Relaxed surfaces of Cu5AlAu4 (P4/m)

Miller indices refer to the conventional cell with roughly a = 6.3 Å, c = 3.6 Å. A slab's termination, or an adsorbate's site, needn't be the most stable one. Unless it was free, the lattice is the bulk crystal's, which may come from another functional.

A (121) slab (5 Al, 20 Au and 25 Cu atoms), relaxed in r2SCAN:
50
Lattice="7.221 0 0 -3.4538 8.8744 0 0 0 23.2262" pbc="T T F"
Au 3.473 1.798 7.098
Au -0.923 5.435 7.118
Au 4.074 7.232 7.136
Al 5.469 0.038 7.197
Au 1.225 3.563 7.193
Cu 1.59 6.235 7.249
Cu -0.556 8.033 7.232
Cu 0.698 0.952 7.257
Cu 5.958 2.603 7.253
Cu 3.724 4.489 7.28
Au 2.223 0.624 9.414
Cu 4.864 1.476 9.384
Al 0.166 2.346 9.392
Cu 2.68 3.232 9.411
Au 5.324 4.077 9.393
Cu 0.606 4.955 9.407
Cu -1.569 6.795 9.371
Au 1.004 7.747 9.365
Cu 3.495 8.599 9.403
Au 3.106 5.859 9.498
Cu 3.767 0.188 11.613
Au 6.327 1.149 11.567
Cu 1.604 2.015 11.552
Cu -0.459 3.752 11.561
Al 2.04 4.626 11.613
Au -0.017 6.356 11.576
Au 4.097 2.895 11.65
Cu 4.539 5.499 11.665
Cu 2.476 7.236 11.674
Au -2.247 8.102 11.659
Au 0.974 3.393 13.728
Cu 0.585 0.652 13.823
Cu 3.475 4.296 13.819
Au -1.244 5.174 13.833
Cu 1.401 6.019 13.815
Al 3.914 6.906 13.834
Cu -0.783 7.776 13.842
Au 1.857 8.627 13.812
Au 3.076 1.504 13.862
Cu 5.65 2.456 13.855
Cu 0.356 4.763 15.946
Al 2.066 0.339 16.029
Cu 4.637 1.218 15.994
Cu 2.491 3.016 15.977
Au 2.855 5.688 16.033
Cu -1.877 6.649 15.973
Cu 3.382 8.299 15.969
Au 0.007 2.02 16.09
Au 5.004 3.816 16.109
Au 0.608 7.453 16.129

A (100) slab (6 Al, 24 Au and 30 Cu atoms), relaxed in r2SCAN:
60
Lattice="6.2082 0 0 0 7.376 0 0 0 32.8445" pbc="T T F"
Cu 0.024 0 7.588
Au 1.89 1.781 7.921
Au 1.89 5.595 7.921
Cu 3.76 0 8.495
Cu 3.501 3.688 8.543
Au 5.404 2.016 8.884
Au 5.404 5.36 8.884
Cu 1.2 3.688 9.6
Cu 1.283 0 9.712
Al 3.116 1.843 10.255
Al 3.116 5.533 10.255
Cu 4.999 0 10.754
Cu 4.937 3.688 10.863
Au 0.701 1.865 11.449
Au 0.701 5.511 11.449
Cu 2.51 0 12.002
Cu 2.527 3.688 12.031
Au 4.331 1.813 12.618
Au 4.331 5.563 12.618
Cu 0.012 0 13.311
Cu 6.197 3.688 13.328
Au 1.867 1.843 14.032
Au 1.867 5.533 14.032
Cu 3.672 0 14.612
Cu 3.683 3.688 14.591
Au 5.496 1.838 15.194
Au 5.496 5.538 15.194
Cu 1.283 3.688 15.834
Cu 1.286 0 15.851
Al 3.104 1.844 16.422
Al 3.104 5.532 16.422
Cu 4.925 0 17.01
Cu 4.922 3.688 16.993
Au 0.712 1.85 17.651
Au 0.712 5.526 17.651
Cu 2.537 3.688 18.233
Cu 2.525 0 18.254
Au 4.341 1.845 18.812
Au 4.341 5.531 18.812
Cu 0.011 0 19.517
Cu 6.197 3.688 19.533
Au 1.877 1.875 20.226
Au 1.877 5.501 20.226
Cu 3.681 0 20.814
Cu 3.698 3.688 20.843
Au 5.507 1.823 21.396
Au 5.507 5.553 21.396
Cu 1.271 0 21.981
Cu 1.209 3.688 22.09
Al 3.092 1.845 22.589
Al 3.092 5.531 22.589
Cu 4.925 3.688 23.132
Cu 5.008 0 23.245
Au 0.804 1.672 23.961
Au 0.804 5.704 23.961
Cu 2.707 0 24.301
Cu 2.448 3.688 24.349
Au 4.318 1.907 24.923
Au 4.318 5.469 24.923
Cu 6.185 3.688 25.257

A (110) slab (3 Al, 12 Au and 15 Cu atoms), relaxed in r2SCAN with the first 12 atoms held:
30
Lattice="3.688 0 0 0 8.7797 0 0 0 27.2627" pbc="T T F"
Cu 0 0.872 11.373
Au 1.844 5.213 11.5
Au 1.844 7.957 12.238
Cu 0 3.518 12.365
Au 1.844 1.826 13.241
Cu 0 6.089 13.192
Cu 0 0 14.064
Al 1.844 4.39 14.064
Cu 0 2.691 14.935
Au 1.844 6.954 14.887
Cu 0 5.261 15.763
Au 1.844 0.823 15.89
Au 1.844 0.86 7.286
Au 1.844 3.623 7.895
Cu 0 8.021 8.14
Au 1.844 6.259 8.749
Cu 0 1.85 8.808
Cu 0 4.464 9.624
Al 1.844 0.003 9.73
Au 1.844 2.573 10.539
Cu 0 7.038 10.535
Au 1.844 3.608 16.597
Cu 0 7.847 16.648
Cu 0 1.833 17.484
Au 1.844 6.161 17.782
Al 1.844 0.013 18.395
Cu 0 4.389 18.408
Cu 0 7.302 19.137
Au 1.844 2.625 19.25
Cu 0 0.887 19.792

A (111) slab (8 Al, 32 Au and 40 Cu atoms), relaxed in r2SCAN:
80
Lattice="7.221 0 0 3.4538 13.942 0 0 0 25.515" pbc="T T F"
Al 4.967 12.577 7.456
Cu 0.217 0.728 7.634
Cu 5.535 7.719 7.699
Au 4.026 10.203 7.74
Au 5.869 3.203 7.808
Cu 9.785 12.379 7.966
Cu 4.562 5.444 8.075
Au 4.897 0.642 8.193
Au 3.021 7.642 8.245
Cu 3.454 2.884 8.589
Cu 8.805 9.845 8.587
Au 7.193 12.082 8.631
Au 1.965 5.137 8.735
Cu 2.391 0.432 8.985
Cu 7.728 7.328 8.997
Au 0.938 2.609 9.31
Au 6.312 9.516 9.347
Cu 6.694 4.986 9.487
Cu 4.795 11.683 9.806
Al 7.113 0.05 9.962
Al 5.223 7.075 10.002
Cu 5.668 2.234 10.263
Cu 3.77 9.239 10.297
Au 4.161 4.657 10.53
Au 9.415 11.651 10.479
Cu 8.019 13.851 10.728
Cu 2.693 6.855 10.797
Au 3.125 2.093 11.114
Au 8.468 9.053 11.138
Cu 1.579 4.322 11.327
Cu 6.895 11.256 11.361
Au 5.393 13.521 11.548
Au 7.259 6.544 11.584
Cu 0.484 1.777 11.854
Cu 5.809 8.771 11.897
Au 6.271 3.973 12.204
Au 4.318 10.942 12.294
Cu 4.743 6.348 12.446
Cu 10.114 13.3 12.437
Al 5.196 1.567 12.733
Al 3.282 8.528 12.782
Cu 3.735 3.748 13.069
Cu 9.039 10.737 13.078
Au 7.613 13.095 13.221
Au 2.207 6.122 13.311
Cu 2.669 1.324 13.618
Cu 7.994 8.319 13.661
Au 1.219 3.551 13.931
Au 6.538 10.517 13.967
Cu 6.899 5.773 14.188
Cu 5.037 12.781 14.154
Au 7.231 1.042 14.377
Au 5.353 8.002 14.401
Cu 5.785 3.24 14.718
Cu 3.913 10.187 14.787
Au 4.317 5.439 14.985
Au 9.738 12.386 15.036
Cu 4.708 0.857 15.218
Cu 2.809 7.862 15.252
Al 3.255 3.02 15.513
Al 8.586 10.045 15.553
Cu 7.137 12.355 15.709
Cu 1.784 5.109 16.028
Au 2.166 0.58 16.168
Au 7.54 7.486 16.205
Cu 0.75 2.768 16.518
Cu 6.087 9.663 16.53
Au 6.513 4.958 16.78
Cu 6.894 0.25 16.928
Cu 5.024 7.211 16.926
Au 4.738 11.956 16.884
Au 5.457 2.454 17.27
Au 3.581 9.453 17.322
Cu 3.916 4.651 17.44
Cu 9.368 11.658 17.549
Au 2.609 6.892 17.707
Cu 2.943 2.376 17.816
Au 7.906 13.834 17.775
Cu 8.26 9.367 17.881
Al 6.965 11.46 18.059
